Relaxed crystal structures

Sr16Al24PO48Se3 (F-43m), relaxed in r2SCAN:
{"group": "F-43m", "cell": {"a": 18.642}, "sites": [["Sr", "16e", 0.0966, 0.0966, 0.0966], ["Sr", "16e", 0.3461, 0.3461, 0.3461], ["Sr", "16e", 0.5961, 0.5961, 0.5961], ["Sr", "16e", 0.8462, 0.8462, 0.8462], ["Al", "96i", 0, 0.125, 0.25], ["P", "4a", 0, 0, 0], ["O", "48h", 0.077, 0.077, 0.2267], ["O", "48h", 0.0768, 0.0768, 0.7266], ["O", "48h", 0.1731, 0.1731, 0.4766], ["O", "48h", 0.1733, 0.1733, 0.9766], ["Se", "4b", 0.5, 0.5, 0.5], ["Se", "4c", 0.25, 0.25, 0.25], ["Se", "4d", 0.75, 0.75, 0.75]]}

Sr16Al24O48Se3Cl (F-43m), relaxed in r2SCAN:
{"group": "F-43m", "cell": {"a": 18.653}, "sites": [["Sr", "16e", 0.0963, 0.0963, 0.0963], ["Sr", "16e", 0.3461, 0.3461, 0.3461], ["Sr", "16e", 0.5957, 0.5957, 0.5957], ["Sr", "16e", 0.8489, 0.8489, 0.8489], ["Al", "96i", 0.0001, 0.125, 0.7497], ["O", "48h", 0.0761, 0.0761, 0.2268], ["O", "48h", 0.0782, 0.0782, 0.7271], ["O", "48h", 0.1727, 0.1727, 0.4766], ["O", "48h", 0.1733, 0.1733, 0.9769], ["Se", "4a", 0, 0, 0], ["Se", "4b", 0.5, 0.5, 0.5], ["Se", "4c", 0.25, 0.25, 0.25], ["Cl", "4d", 0.75, 0.75, 0.75]]}

Sr16Al24O48Se3I (F-43m), relaxed in r2SCAN:
{"group": "F-43m", "cell": {"a": 18.708}, "sites": [["Sr", "16e", 0.098, 0.098, 0.098], ["Sr", "16e", 0.3468, 0.3468, 0.3468], ["Sr", "16e", 0.5966, 0.5966, 0.5966], ["Sr", "16e", 0.8556, 0.8556, 0.8556], ["Al", "96i", 0.0003, 0.1249, 0.2505], ["O", "48h", 0.0771, 0.0771, 0.2283], ["O", "48h", 0.078, 0.078, 0.7291], ["O", "48h", 0.1719, 0.1719, 0.478], ["O", "48h", 0.173, 0.173, 0.9798], ["Se", "4a", 0, 0, 0], ["Se", "4b", 0.5, 0.5, 0.5], ["Se", "4c", 0.25, 0.25, 0.25], ["I", "4d", 0.75, 0.75, 0.75]]}

Sr16Al24O49Se3 (F-43m), relaxed in r2SCAN:
{"group": "F-43m", "cell": {"a": 18.528}, "sites": [["Sr", "16e", 0.0841, 0.0841, 0.0841], ["Sr", "16e", 0.344, 0.344, 0.344], ["Sr", "16e", 0.595, 0.595, 0.595], ["Sr", "16e", 0.8437, 0.8437, 0.8437], ["Al", "96i", 0.0002, 0.1248, 0.249], ["O", "4a", 0, 0, 0], ["O", "48h", 0.0747, 0.0747, 0.2209], ["O", "48h", 0.0762, 0.0762, 0.7243], ["O", "48h", 0.1752, 0.1752, 0.474], ["O", "48h", 0.1723, 0.1723, 0.9732], ["Se", "4b", 0.5, 0.5, 0.5], ["Se", "4c", 0.25, 0.25, 0.25], ["Se", "4d", 0.75, 0.75, 0.75]]}

Sr16Al24CO48Se3 (F-43m), relaxed in r2SCAN:
{"group": "F-43m", "cell": {"a": 18.589}, "sites": [["Sr", "16e", 0.0908, 0.0908, 0.0908], ["Sr", "16e", 0.345, 0.345, 0.345], ["Sr", "16e", 0.5955, 0.5955, 0.5955], ["Sr", "16e", 0.845, 0.845, 0.845], ["Al", "96i", 0.0001, 0.1249, 0.2496], ["C", "4a", 0, 0, 0], ["O", "48h", 0.076, 0.076, 0.2239], ["O", "48h", 0.0764, 0.0764, 0.7254], ["O", "48h", 0.174, 0.174, 0.4753], ["O", "48h", 0.1729, 0.1729, 0.975], ["Se", "4b", 0.5, 0.5, 0.5], ["Se", "4c", 0.25, 0.25, 0.25], ["Se", "4d", 0.75, 0.75, 0.75]]}

Sr16Al24SbO48Se3 (F-43m), relaxed in r2SCAN:
{"group": "F-43m", "cell": {"a": 18.691}, "sites": [["Sr", "16e", 0.1024, 0.1024, 0.1024], ["Sr", "16e", 0.3476, 0.3476, 0.3476], ["Sr", "16e", 0.5967, 0.5967, 0.5967], ["Sr", "16e", 0.8474, 0.8474, 0.8474], ["Al", "96i", -0.0001, 0.125, 0.2505], ["Sb", "4a", 0, 0, 0], ["O", "48h", 0.0778, 0.0778, 0.2293], ["O", "48h", 0.0772, 0.0772, 0.7279], ["O", "48h", 0.1719, 0.1719, 0.4781], ["O", "48h", 0.1739, 0.1739, 0.9784], ["Se", "4b", 0.5, 0.5, 0.5], ["Se", "4c", 0.25, 0.25, 0.25], ["Se", "4d", 0.75, 0.75, 0.75]]}

Sr16Al24O48Se3S (F-43m), relaxed in r2SCAN:
{"group": "F-43m", "cell": {"a": 18.616}, "sites": [["Sr", "16e", 0.0955, 0.0955, 0.0955], ["Sr", "16e", 0.3458, 0.3458, 0.3458], ["Sr", "16e", 0.5955, 0.5955, 0.5955], ["Sr", "16e", 0.8436, 0.8436, 0.8436], ["Al", "96i", 0.0002, 0.125, 0.75], ["O", "48h", 0.0764, 0.0764, 0.2259], ["O", "48h", 0.0771, 0.0771, 0.7258], ["O", "48h", 0.1733, 0.1733, 0.476], ["O", "48h", 0.1736, 0.1736, 0.9753], ["Se", "4a", 0, 0, 0], ["Se", "4b", 0.5, 0.5, 0.5], ["Se", "4c", 0.25, 0.25, 0.25], ["S", "4d", 0.75, 0.75, 0.75]]}

Sr16Al24AsO48Se3 (F-43m), relaxed in r2SCAN:
{"group": "F-43m", "cell": {"a": 18.655}, "sites": [["Sr", "16e", 0.0981, 0.0981, 0.0981], ["Sr", "16e", 0.3465, 0.3465, 0.3465], ["Sr", "16e", 0.5962, 0.5962, 0.5962], ["Sr", "16e", 0.8465, 0.8465, 0.8465], ["Al", "96i", 0, 0.125, 0.2502], ["As", "4a", 0, 0, 0], ["O", "48h", 0.0772, 0.0772, 0.2274], ["O", "48h", 0.0769, 0.0769, 0.7269], ["O", "48h", 0.1727, 0.1727, 0.477], ["O", "48h", 0.1734, 0.1734, 0.9771], ["Se", "4b", 0.5, 0.5, 0.5], ["Se", "4c", 0.25, 0.25, 0.25], ["Se", "4d", 0.75, 0.75, 0.75]]}

Sr16Al24O48Se3Br (F-43m), relaxed in r2SCAN:
{"group": "F-43m", "cell": {"a": 18.675}, "sites": [["Sr", "16e", 0.0969, 0.0969, 0.0969], ["Sr", "16e", 0.3464, 0.3464, 0.3464], ["Sr", "16e", 0.5961, 0.5961, 0.5961], ["Sr", "16e", 0.8514, 0.8514, 0.8514], ["Al", "96i", 0, 0.125, 0.2504], ["O", "48h", 0.0765, 0.0765, 0.2273], ["O", "48h", 0.0781, 0.0781, 0.7279], ["O", "48h", 0.1724, 0.1724, 0.4772], ["O", "48h", 0.1731, 0.1731, 0.978], ["Se", "4a", 0, 0, 0], ["Se", "4b", 0.5, 0.5, 0.5], ["Se", "4c", 0.25, 0.25, 0.25], ["Br", "4d", 0.75, 0.75, 0.75]]}

Sr16Al24O48TeSe3 (F-43m), relaxed in r2SCAN:
{"group": "F-43m", "cell": {"a": 18.678}, "sites": [["Sr", "16e", 0.1007, 0.1007, 0.1007], ["Sr", "16e", 0.3471, 0.3471, 0.3471], ["Sr", "16e", 0.5965, 0.5965, 0.5965], ["Sr", "16e", 0.8471, 0.8471, 0.8471], ["Al", "96i", 0.0001, 0.125, 0.7496], ["O", "48h", 0.0771, 0.0771, 0.7275], ["O", "48h", 0.0775, 0.0775, 0.2286], ["O", "48h", 0.1723, 0.1723, 0.4776], ["O", "48h", 0.1736, 0.1736, 0.9779], ["Te", "4a", 0, 0, 0], ["Se", "4b", 0.5, 0.5, 0.5], ["Se", "4c", 0.25, 0.25, 0.25], ["Se", "4d", 0.75, 0.75, 0.75]]}

Sr16Al24O48NSe3 (F-43m), relaxed in r2SCAN:
{"group": "F-43m", "cell": {"a": 18.557}, "sites": [["Sr", "16e", 0.0873, 0.0873, 0.0873], ["Sr", "16e", 0.3444, 0.3444, 0.3444], ["Sr", "16e", 0.5953, 0.5953, 0.5953], ["Sr", "16e", 0.8443, 0.8443, 0.8443], ["Al", "96i", 0.0001, 0.1249, 0.2493], ["O", "48h", 0.0753, 0.0753, 0.2223], ["O", "48h", 0.0763, 0.0763, 0.7248], ["O", "48h", 0.1726, 0.1726, 0.974], ["O", "48h", 0.1747, 0.1747, 0.4746], ["N", "4a", 0, 0, 0], ["Se", "4b", 0.5, 0.5, 0.5], ["Se", "4c", 0.25, 0.25, 0.25], ["Se", "4d", 0.75, 0.75, 0.75]]}
